Relaxed surfaces of NSc8O7 (Pmmm)

Miller indices refer to the conventional cell with roughly a = 3.1 Å, b = 4.5 Å, c = 12.6 Å. A slab's termination, or an adsorbate's site, needn't be the most stable one. Unless it was free, the lattice is the bulk crystal's, which may come from another functional.

A (010) slab (3 N, 21 O and 24 Sc atoms), relaxed in r2SCAN with the first 16 atoms held:
48
Lattice="3.1473 0 0 0 12.5935 0 0 0 26.0198" pbc="T T F"
Sc 0 0 11.898
O 1.574 1.601 11.898
Sc 0 3.17 11.898
O 1.574 4.721 11.898
Sc 0 6.297 11.898
O 1.574 7.873 11.898
Sc 0 9.424 11.898
O 1.574 10.993 11.898
N 0 0 14.122
Sc 1.574 1.519 14.122
O 0 3.154 14.122
Sc 1.574 4.737 14.122
O 0 6.297 14.122
Sc 1.574 7.856 14.122
O 0 9.44 14.122
Sc 1.574 11.075 14.122
O 1.574 1.588 7.416
O 1.574 4.713 7.423
O 1.574 7.88 7.423
O 1.574 11.005 7.416
Sc 0 0 7.533
Sc 0 3.159 7.528
Sc 0 6.297 7.518
Sc 0 9.435 7.528
N 0 0 9.667
Sc 1.574 1.523 9.664
O 0 3.157 9.691
Sc 1.574 4.741 9.664
O 0 6.297 9.687
Sc 1.574 7.853 9.664
O 0 9.436 9.691
Sc 1.574 11.07 9.664
Sc 0 0 16.336
Sc 0 3.168 16.336
Sc 0 6.297 16.342
Sc 0 9.425 16.336
O 1.574 1.596 16.373
O 1.574 4.715 16.356
O 1.574 7.878 16.356
O 1.574 10.997 16.373
Sc 1.574 1.512 18.531
Sc 1.574 4.75 18.524
Sc 1.574 7.844 18.524
Sc 1.574 11.081 18.531
N 0 0 18.597
O 0 3.173 18.551
O 0 6.297 18.585
O 0 9.42 18.551

A (104) slab (5 N, 35 O and 40 Sc atoms), relaxed in r2SCAN:
80
Lattice="4.4479 0 0 0 17.8068 0 0 0 23.8818" pbc="T T F"
O 2.224 0.021 7.439
O 0 2.228 7.413
O 2.224 4.455 7.409
O 0 6.66 7.392
O 2.224 8.918 7.4
O 2.224 13.32 7.446
N 0 15.593 7.431
O 0 11.102 7.473
Sc 2.224 11.09 7.548
Sc 2.224 15.584 7.547
Sc 2.224 2.25 7.588
Sc 0 4.459 7.588
Sc 2.224 6.691 7.582
Sc 0 8.858 7.563
Sc 0 13.407 7.551
Sc 0 17.761 7.562
Sc 0 6.688 9.645
Sc 2.224 8.866 9.647
Sc 2.224 0.025 9.677
Sc 0 2.248 9.66
Sc 2.224 4.444 9.655
O 2.224 11.109 9.71
Sc 0 11.159 9.734
N 0 13.349 9.691
Sc 2.224 13.361 9.684
Sc 0 15.538 9.666
O 2.224 15.606 9.72
O 0 17.801 9.727
O 2.224 2.227 9.759
O 0 4.472 9.782
O 2.224 6.652 9.789
O 0 8.91 9.759
Sc 0 0.016 11.921
O 0 2.228 11.941
Sc 2.224 2.228 11.941
O 2.224 4.461 11.933
O 0 6.668 11.929
O 2.224 8.896 11.916
N 0 11.132 11.941
Sc 2.224 11.132 11.941
Sc 0 13.32 11.878
Sc 2.224 15.583 11.917
O 2.224 17.803 11.948
Sc 0 4.441 11.961
Sc 2.224 6.68 11.965
Sc 0 8.943 12.004
O 2.224 13.367 11.966
O 0 15.595 11.952
O 2.224 2.229 14.123
Sc 0 11.105 14.148
O 0 13.353 14.123
O 2.224 15.611 14.092
O 0 17.791 14.1
Sc 2.224 0.012 14.227
Sc 0 2.208 14.222
Sc 2.224 4.431 14.205
O 0 4.462 14.154
Sc 0 6.725 14.216
O 2.224 6.657 14.161
N 0 8.914 14.191
Sc 2.224 8.902 14.197
O 2.224 11.154 14.172
Sc 2.224 13.397 14.235
Sc 0 15.575 14.237
Sc 2.224 2.207 16.293
Sc 0 4.502 16.32
Sc 2.224 6.679 16.334
Sc 0 8.856 16.331
Sc 2.224 11.173 16.334
Sc 0 13.405 16.318
Sc 2.224 15.572 16.3
Sc 0 17.804 16.293
O 2.224 4.435 16.443
O 2.224 8.943 16.436
O 0 11.161 16.409
O 2.224 0.001 16.473
O 0 2.228 16.469
N 0 6.671 16.45
O 2.224 13.346 16.481
O 0 15.603 16.489

A (103) slab (5 N, 35 O and 40 Sc atoms), relaxed in r2SCAN with the first 29 atoms held:
80
Lattice="4.4479 0 0 0 15.7399 0 0 0 27.177" pbc="T T F"
Sc 0 7.917 11.262
O 0 5.665 11.54
Sc 2.224 5.652 11.53
Sc 0 3.454 11.849
O 2.224 3.467 11.859
O 0 1.262 12.173
Sc 2.224 1.262 12.173
Sc 0 14.81 12.496
O 2.224 14.797 12.486
O 0 12.599 12.805
Sc 2.224 12.612 12.815
Sc 0 10.347 13.084
O 2.224 10.413 13.133
N 0 8.188 13.432
Sc 2.224 8.188 13.432
O 2.224 5.964 13.731
Sc 0 6.029 13.78
Sc 2.224 3.764 14.048
O 0 3.777 14.058
Sc 0 1.566 14.367
O 2.224 1.579 14.377
O 0 15.114 14.691
Sc 2.224 15.114 14.691
Sc 0 12.922 15.014
O 2.224 12.909 15.004
O 0 10.711 15.323
Sc 2.224 10.724 15.333
Sc 0 8.459 15.602
O 2.224 8.525 15.651
O 2.224 2.579 7.5
Sc 0 2.775 7.474
Sc 2.224 0.544 7.833
O 0 0.615 7.837
Sc 0 14.07 8.141
O 2.224 14.131 8.128
N 0 11.953 8.381
Sc 2.224 11.959 8.465
O 2.224 9.731 8.683
Sc 0 9.822 8.783
O 0 7.571 9.013
Sc 2.224 7.577 9.061
Sc 0 5.394 9.265
O 2.224 5.43 9.395
O 0 3.133 9.633
Sc 2.224 3.256 9.551
O 2.224 0.961 9.947
Sc 0 0.953 9.99
O 0 14.471 10.281
Sc 2.224 14.483 10.321
Sc 0 12.233 10.606
O 2.224 12.286 10.607
N 0 10.073 10.895
Sc 2.224 10.073 10.923
O 2.224 7.843 11.198
Sc 2.224 6.297 15.938
N 0 6.305 15.97
Sc 0 4.137 16.271
O 2.224 4.089 16.266
Sc 2.224 1.898 16.548
O 0 1.907 16.586
Sc 0 15.436 16.864
O 2.224 15.457 16.891
O 0 13.202 17.223
Sc 2.224 13.239 17.191
O 2.224 11.039 17.53
Sc 0 10.929 17.662
O 0 8.771 17.757
Sc 2.224 8.779 17.913
Sc 0 6.542 18.097
O 2.224 6.616 18.166
Sc 2.224 4.411 18.41
N 0 4.409 18.498
Sc 0 2.273 18.717
O 2.224 2.217 18.756
Sc 2.224 0.039 19.029
O 0 0.067 19.052
Sc 0 13.653 19.335
O 2.224 13.587 19.366
Sc 2.224 11.43 19.692
O 0 11.612 19.698

A (011) slab (3 N, 21 O and 24 Sc atoms), relaxed in r2SCAN with the first 20 atoms held:
48
Lattice="3.1473 0 0 0 13.3559 0 0 0 26.9655" pbc="T T F"
O 0 5.936 11.119
Sc 0 12.589 11.127
O 1.574 11.127 11.644
Sc 1.574 4.395 11.663
N 0 2.963 12.169
Sc 0 9.641 12.169
Sc 1.574 1.531 12.675
O 1.574 8.155 12.694
Sc 0 6.692 13.21
O 0 13.345 13.219
O 1.574 5.212 13.733
Sc 1.574 11.852 13.747
Sc 0 3.703 14.266
O 0 10.381 14.266
O 1.574 2.194 14.799
Sc 1.574 8.911 14.785
Sc 0 0.714 15.322
O 0 7.418 15.313
O 1.574 12.608 15.838
Sc 1.574 5.876 15.857
Sc 1.574 2.822 7.493
O 1.574 9.356 7.673
N 0 1.417 7.974
Sc 0 8.178 8.028
Sc 1.574 0.045 8.558
O 1.574 6.689 8.573
Sc 0 5.189 8.931
O 0 11.873 9.051
O 1.574 3.737 9.546
Sc 1.574 10.419 9.461
O 0 8.906 10.028
Sc 0 2.253 10.058
O 1.574 0.714 10.592
Sc 1.574 7.422 10.644
N 0 4.454 16.349
Sc 0 11.131 16.316
Sc 1.574 2.993 16.906
O 1.574 9.627 16.922
O 0 1.427 17.365
Sc 0 8.115 17.499
O 1.574 6.663 17.926
Sc 1.574 0 18.027
Sc 0 5.165 18.356
O 0 11.854 18.406
Sc 1.574 10.361 18.919
O 1.574 3.821 19.046
O 0 9.182 19.279
Sc 0 2.328 19.398
